Relaxed structures: F-43m BAs(110) on Imma Ca3GeO(121)

4 cells of BAs(110) on 1 of Ca3GeO(121), with [1-10] along [1-11]; the film is strained by −1.5% and −1.8% in the plane and +0.7% along its normal. The learned potential PET-MAD placed the film on the substrate, for up to three pairs of terminations. DFT then relaxed up to 6 Å on each side of the interface, with the rest of the substrate held and the rest of the film rigid, and the same atoms of each slab alone.

The interface (56 As, 56 B, 42 Ca, 14 Ge and 14 O atoms), relaxed in r2SCAN+rVV10:
182
Lattice="6.6461 0 0 -0.0313 9.4113 0 0 0 60.48" pbc="T T F"
Ca 2.297 4.643 6.803
Ca 4.377 9.365 6.802
Ca 6.579 6.981 7.949
Ca 0.107 2.274 8.028
O 0.316 4.644 7.995
O 6.353 9.334 7.989
Ge 3.337 2.275 8.155
Ge 3.364 6.976 8.176
Ca 4.92 4.598 9.427
Ca 1.767 9.238 9.426
Ca 1.558 4.779 9.912
Ca 5.13 9.374 9.918
Ca 3.22 2.295 11.237
Ge 0.037 2.292 11.334
Ge 0.017 7.008 11.339
O 3.377 4.636 11.359
Ca 3.469 7.001 11.428
O 3.302 9.364 11.359
Ca 5.152 4.454 12.845
Ca 1.525 9.361 12.842
Ca 4.88 0.153 13.13
Ca 1.83 4.657 13.133
Ca 6.513 7.014 14.504
O 0.019 4.662 14.649
Ge 3.339 7.008 14.645
O 0.004 9.367 14.649
Ge 3.346 2.315 14.654
Ca 0.172 2.309 14.794
Ca 4.855 4.667 16.165
Ca 1.804 9.17 16.168
Ca 1.533 4.869 16.453
Ca 5.129 9.373 16.456
Ca 3.197 2.319 17.827
Ge 0.023 2.313 17.968
O 3.334 4.673 17.972
Ge -0.002 7.032 17.977
O 3.318 9.378 17.972
Ca 3.471 7.026 18.117
Ca 5.134 4.476 19.491
Ca 1.507 9.383 19.488
Ca 4.863 0.175 19.776
Ca 1.813 4.679 19.779
Ca 6.495 7.036 21.15
Ge 3.328 2.337 21.3
O 0.002 4.684 21.295
Ge 3.321 7.03 21.291
O -0.014 9.389 21.295
Ca 0.154 2.331 21.44
Ca 4.837 4.689 22.811
Ca 1.787 9.192 22.814
Ca 1.515 4.891 23.099
Ca 5.111 9.395 23.102
Ca 3.24 2.339 24.526
O 3.292 4.705 24.548
O 3.328 9.38 24.547
Ge -0.003 2.362 24.554
Ge -0.016 7.071 24.559
Ca 3.409 7.045 24.669
Ca 5.055 4.639 26.163
Ca 1.564 9.404 26.159
Ca 5.019 0.041 26.535
Ca 1.632 4.708 26.526
Ge 3.324 2.328 27.583
Ge 3.305 7.03 27.637
O 0.284 0.01 28.001
O 6.37 4.7 28.001
Ca 0.035 2.371 28.406
Ca 6.607 7.073 28.37
Ca 4.274 4.647 29.288
Ca 2.341 9.379 29.288
As 5.05 2.413 31.226
As 1.746 2.466 31.182
As 1.688 7.119 31.222
As 4.998 7.164 31.18
B 3.389 1.365 31.594
B 3.352 6.076 31.602
B 0.09 1.45 31.677
B 0.009 6.156 31.688
As 0.066 0.01 33.07
As 3.381 0.005 33.059
B 1.702 3.53 33.074
B 5.038 3.525 33.076
As 0.04 4.713 33.074
As 3.369 4.712 33.063
B 1.683 8.23 33.076
B 5.021 8.238 33.068
B 0.051 1.165 34.795
B 3.376 1.158 34.792
As 1.712 2.346 34.761
As 5.033 2.348 34.764
B 0.042 5.872 34.797
B 3.363 5.866 34.793
As 1.7 7.055 34.765
As 5.023 7.054 34.759
B 1.707 3.507 36.477
B 5.031 3.507 36.477
As 0.044 4.695 36.476
As 3.367 4.695 36.476
B 1.692 8.212 36.477
B 5.015 8.212 36.477
As 0.028 9.4 36.476
As 3.351 9.4 36.476
B 0.054 1.154 38.178
B 3.377 1.154 38.178
As 1.713 2.342 38.177
As 5.037 2.342 38.177
B 0.038 5.859 38.178
B 3.361 5.859 38.178
As 1.698 7.048 38.177
As 5.021 7.048 38.177
B 1.707 3.507 39.879
B 5.031 3.507 39.879
As 0.044 4.695 39.879
As 3.367 4.695 39.879
B 1.692 8.212 39.879
B 5.015 8.212 39.879
As 0.028 9.4 39.879
As 3.351 9.4 39.879
B 0.054 1.154 41.581
B 3.377 1.154 41.581
As 1.713 2.342 41.58
As 5.037 2.342 41.58
B 0.038 5.859 41.581
B 3.361 5.859 41.581
As 1.698 7.048 41.58
As 5.021 7.048 41.58
B 1.707 3.507 43.282
B 5.031 3.507 43.282
As 0.044 4.695 43.281
As 3.367 4.695 43.281
B 1.692 8.212 43.282
B 5.015 8.212 43.282
As 0.028 9.4 43.281
As 3.351 9.4 43.281
B 0.054 1.154 44.983
B 3.377 1.154 44.983
As 1.713 2.342 44.982
As 5.037 2.342 44.982
B 0.038 5.859 44.983
B 3.361 5.859 44.983
As 1.698 7.048 44.982
As 5.021 7.048 44.982
B 1.707 3.507 46.684
B 5.031 3.507 46.684
As 0.044 4.695 46.684
As 3.367 4.695 46.684
B 1.692 8.212 46.684
B 5.015 8.212 46.684
As 0.028 9.4 46.684
As 3.351 9.4 46.684
B 0.054 1.154 48.386
B 3.377 1.154 48.386
As 1.713 2.342 48.385
As 5.037 2.342 48.385
B 0.038 5.859 48.386
B 3.361 5.859 48.386
As 1.698 7.048 48.385
As 5.021 7.048 48.385
B 1.708 3.511 50.067
B 5.031 3.511 50.067
As 0.044 4.702 50.087
As 3.367 4.702 50.087
B 1.693 8.216 50.067
B 5.016 8.216 50.067
As 0.029 9.407 50.087
As 3.352 9.407 50.087
B 0.057 1.16 51.803
B 3.38 1.16 51.803
As 1.717 2.333 51.78
As 5.04 2.333 51.78
B 0.041 5.865 51.803
B 3.364 5.865 51.803
As 1.701 7.038 51.78
As 5.024 7.038 51.78
B 1.714 3.797 53.121
B 5.038 3.797 53.121
B 1.699 8.502 53.121
B 5.022 8.502 53.121
As 0.068 0.091 53.665
As 3.391 0.091 53.665
As 0.052 4.796 53.665
As 3.375 4.796 53.665

The strained slab of F-43m BAs(110) alone (56 As and 56 B atoms), relaxed in r2SCAN+rVV10:
112
Lattice="6.6461 0 0 -0.0313 9.4113 0 0 0 35.84" pbc="T T F"
As 2.622 2.76 6.671
As 5.945 2.76 6.671
As 2.607 7.466 6.671
As 5.93 7.466 6.671
B 0.962 1.757 7.227
B 4.285 1.757 7.227
B 0.947 6.462 7.227
B 4.27 6.462 7.227
As 0.966 0.281 8.57
As 4.289 0.281 8.57
B 2.613 3.812 8.553
B 5.936 3.813 8.553
As 0.95 4.987 8.57
As 4.273 4.987 8.57
B 2.598 8.518 8.553
B 5.921 8.518 8.553
B 0.96 1.463 10.284
B 4.283 1.463 10.284
As 2.619 2.647 10.257
As 5.942 2.647 10.257
B 0.944 6.169 10.284
B 4.267 6.169 10.284
As 2.603 7.353 10.257
As 5.926 7.353 10.257
As 0.965 0.289 11.966
As 4.288 0.289 11.966
B 2.613 3.806 11.966
B 5.936 3.806 11.966
As 0.95 4.995 11.966
As 4.272 4.995 11.966
B 2.597 8.512 11.966
B 5.92 8.512 11.966
B 0.959 1.454 13.668
B 4.282 1.454 13.668
As 2.619 2.642 13.667
As 5.942 2.642 13.667
B 0.944 6.159 13.668
B 4.267 6.159 13.668
As 2.603 7.348 13.667
As 5.926 7.348 13.667
As 0.965 0.289 15.368
As 4.288 0.289 15.368
B 2.613 3.806 15.369
B 5.936 3.806 15.369
As 0.95 4.995 15.368
As 4.272 4.995 15.368
B 2.597 8.512 15.369
B 5.92 8.512 15.369
B 0.959 1.454 17.07
B 4.282 1.454 17.07
As 2.619 2.642 17.07
As 5.942 2.642 17.07
B 0.944 6.159 17.07
B 4.267 6.159 17.07
As 2.603 7.348 17.07
As 5.926 7.348 17.07
As 0.965 0.289 18.771
As 4.288 0.289 18.771
B 2.613 3.806 18.772
B 5.936 3.806 18.772
As 0.95 4.995 18.771
As 4.272 4.995 18.771
B 2.597 8.512 18.772
B 5.92 8.512 18.772
B 0.959 1.454 20.473
B 4.282 1.454 20.473
As 2.619 2.642 20.472
As 5.942 2.642 20.472
B 0.944 6.159 20.473
B 4.267 6.159 20.473
As 2.603 7.348 20.472
As 5.926 7.348 20.472
As 0.965 0.289 22.173
As 4.288 0.289 22.173
B 2.613 3.806 22.174
B 5.936 3.806 22.174
As 0.95 4.995 22.173
As 4.272 4.995 22.173
B 2.597 8.512 22.174
B 5.92 8.512 22.174
B 0.959 1.454 23.875
B 4.282 1.454 23.875
As 2.619 2.642 23.875
As 5.942 2.642 23.875
B 0.944 6.159 23.875
B 4.267 6.159 23.875
As 2.603 7.348 23.875
As 5.926 7.348 23.875
As 0.965 0.296 25.577
As 4.288 0.296 25.577
B 2.614 3.811 25.556
B 5.937 3.811 25.556
As 0.95 5.001 25.577
As 4.273 5.001 25.577
B 2.598 8.516 25.556
B 5.921 8.516 25.556
B 0.963 1.46 27.293
B 4.286 1.46 27.293
As 2.622 2.633 27.269
As 5.945 2.633 27.269
B 0.947 6.165 27.293
B 4.27 6.165 27.293
As 2.606 7.338 27.269
As 5.929 7.338 27.269
B 2.62 4.096 28.61
B 5.943 4.096 28.61
B 2.604 8.802 28.61
B 5.927 8.802 28.61
As 0.973 0.391 29.155
As 4.296 0.391 29.155
As 0.958 5.096 29.155
As 4.281 5.096 29.155

The interface (56 As, 56 B, 42 Ca, 14 Ge and 14 O atoms), relaxed in r2SCAN+rVV10:
182
Lattice="6.6461 0 0 -0.0313 9.4113 0 0 0 60.48" pbc="T T F"
Ca 4.326 4.63 6.776
Ca 2.362 9.367 6.782
O 6.334 4.663 7.947
Ca 6.579 7.018 7.886
Ca 0.116 2.31 7.997
O 0.344 9.347 7.952
Ge 3.347 2.308 8.204
Ge 3.367 7.012 8.213
Ca 1.698 4.777 9.587
Ca 4.995 9.402 9.594
Ca 5.053 4.633 9.806
Ca 1.639 9.182 9.801
Ca 3.207 2.303 11.278
Ge 0.026 2.267 11.351
O 3.351 4.644 11.398
Ge 0.028 6.973 11.358
O 3.327 9.364 11.4
Ca 3.479 7.009 11.487
Ca 5.152 4.454 12.883
Ca 1.525 9.361 12.88
Ca 4.88 0.153 13.168
Ca 1.83 4.657 13.17
Ca 6.513 7.014 14.541
Ge 3.346 2.315 14.691
O 0.019 4.662 14.687
Ge 3.339 7.008 14.682
O 0.004 9.367 14.687
Ca 0.172 2.309 14.832
Ca 4.855 4.667 16.203
Ca 1.804 9.17 16.206
Ca 1.533 4.869 16.491
Ca 5.129 9.373 16.493
Ca 3.197 2.319 17.864
Ge 0.023 2.313 18.005
O 3.334 4.673 18.01
Ge -0.002 7.032 18.014
O 3.318 9.378 18.01
Ca 3.471 7.026 18.155
Ca 5.134 4.476 19.529
Ca 1.507 9.383 19.526
Ca 4.863 0.175 19.814
Ca 1.813 4.679 19.816
Ca 6.495 7.036 21.187
Ge 3.328 2.337 21.337
O 0.002 4.684 21.333
Ge 3.321 7.03 21.328
O -0.014 9.389 21.333
Ca 0.154 2.331 21.478
Ca 4.837 4.689 22.849
Ca 1.787 9.192 22.852
Ca 1.515 4.891 23.137
Ca 5.111 9.395 23.139
Ca 3.217 2.345 24.557
Ge 0.039 2.357 24.582
O 3.319 4.709 24.598
Ge 0.019 7.087 24.619
O 3.341 9.388 24.598
Ca 3.404 7.046 24.706
Ca 5.204 4.631 26.178
Ca 5.16 0.097 26.277
Ca 1.773 0.002 26.456
Ca 1.815 4.721 26.564
Ge 3.543 2.336 27.633
Ge 3.578 7.041 27.68
O 6.609 0.044 27.994
O 6.588 4.718 27.987
Ca 0.199 7.103 28.298
Ca 0.331 2.369 28.382
Ca 4.554 4.637 29.338
Ca 4.487 9.388 29.379
As 2.643 2.727 31.236
As 2.628 7.44 31.237
As 5.917 2.672 31.298
As 5.904 7.385 31.287
B 4.256 1.611 31.67
B 0.981 1.737 31.729
B 4.243 6.323 31.663
B 0.966 6.45 31.732
As 0.966 0.29 33.128
As 4.265 0.269 33.135
B 2.593 3.79 33.136
B 5.934 3.815 33.135
As 0.951 4.997 33.125
As 4.252 4.975 33.129
B 2.576 8.495 33.141
B 5.917 8.52 33.136
As 2.606 2.622 34.826
As 5.933 2.624 34.822
As 2.59 7.327 34.828
As 5.917 7.329 34.821
B 0.948 1.441 34.858
B 4.271 1.436 34.856
B 0.933 6.146 34.858
B 4.255 6.141 34.854
As 0.953 0.264 36.539
As 4.277 0.264 36.539
B 2.601 3.781 36.539
B 5.924 3.781 36.539
As 0.938 4.969 36.539
As 4.261 4.969 36.539
B 2.586 8.486 36.539
B 5.909 8.486 36.539
B 0.947 1.428 38.24
B 4.271 1.428 38.24
As 2.607 2.616 38.24
As 5.93 2.616 38.24
B 0.932 6.134 38.24
B 4.255 6.134 38.24
As 2.591 7.322 38.24
As 5.915 7.322 38.24
As 0.953 0.264 39.941
As 4.277 0.264 39.941
B 2.601 3.781 39.942
B 5.924 3.781 39.942
As 0.938 4.969 39.941
As 4.261 4.969 39.941
B 2.586 8.486 39.942
B 5.909 8.486 39.942
B 0.947 1.428 41.643
B 4.271 1.428 41.643
As 2.607 2.616 41.642
As 5.93 2.616 41.642
B 0.932 6.134 41.643
B 4.255 6.134 41.643
As 2.591 7.322 41.642
As 5.915 7.322 41.642
As 0.953 0.264 43.344
As 4.277 0.264 43.344
B 2.601 3.781 43.344
B 5.924 3.781 43.344
As 0.938 4.969 43.344
As 4.261 4.969 43.344
B 2.586 8.486 43.344
B 5.909 8.486 43.344
B 0.947 1.428 45.045
B 4.271 1.428 45.045
As 2.607 2.616 45.045
As 5.93 2.616 45.045
B 0.932 6.134 45.045
B 4.255 6.134 45.045
As 2.591 7.322 45.045
As 5.915 7.322 45.045
As 0.953 0.264 46.746
As 4.277 0.264 46.746
B 2.601 3.781 46.747
B 5.924 3.781 46.747
As 0.938 4.969 46.746
As 4.261 4.969 46.746
B 2.586 8.486 46.747
B 5.909 8.486 46.747
B 0.947 1.428 48.448
B 4.271 1.428 48.448
As 2.607 2.616 48.447
As 5.93 2.616 48.447
B 0.932 6.134 48.448
B 4.255 6.134 48.448
As 2.591 7.322 48.447
As 5.915 7.322 48.447
As 0.954 0.27 50.149
As 4.277 0.27 50.149
B 2.602 3.785 50.129
B 5.925 3.785 50.129
As 0.938 4.976 50.149
As 4.261 4.976 50.149
B 2.586 8.491 50.129
B 5.909 8.491 50.129
As 2.61 2.607 51.842
As 5.933 2.607 51.842
As 2.595 7.313 51.842
As 5.918 7.313 51.842
B 0.951 1.434 51.866
B 4.274 1.434 51.866
B 0.935 6.14 51.866
B 4.258 6.14 51.866
B 2.608 4.071 53.183
B 5.931 4.071 53.183
B 2.593 8.777 53.183
B 5.916 8.777 53.183
As 0.962 0.365 53.727
As 4.285 0.365 53.727
As 0.946 5.071 53.727
As 4.269 5.071 53.727
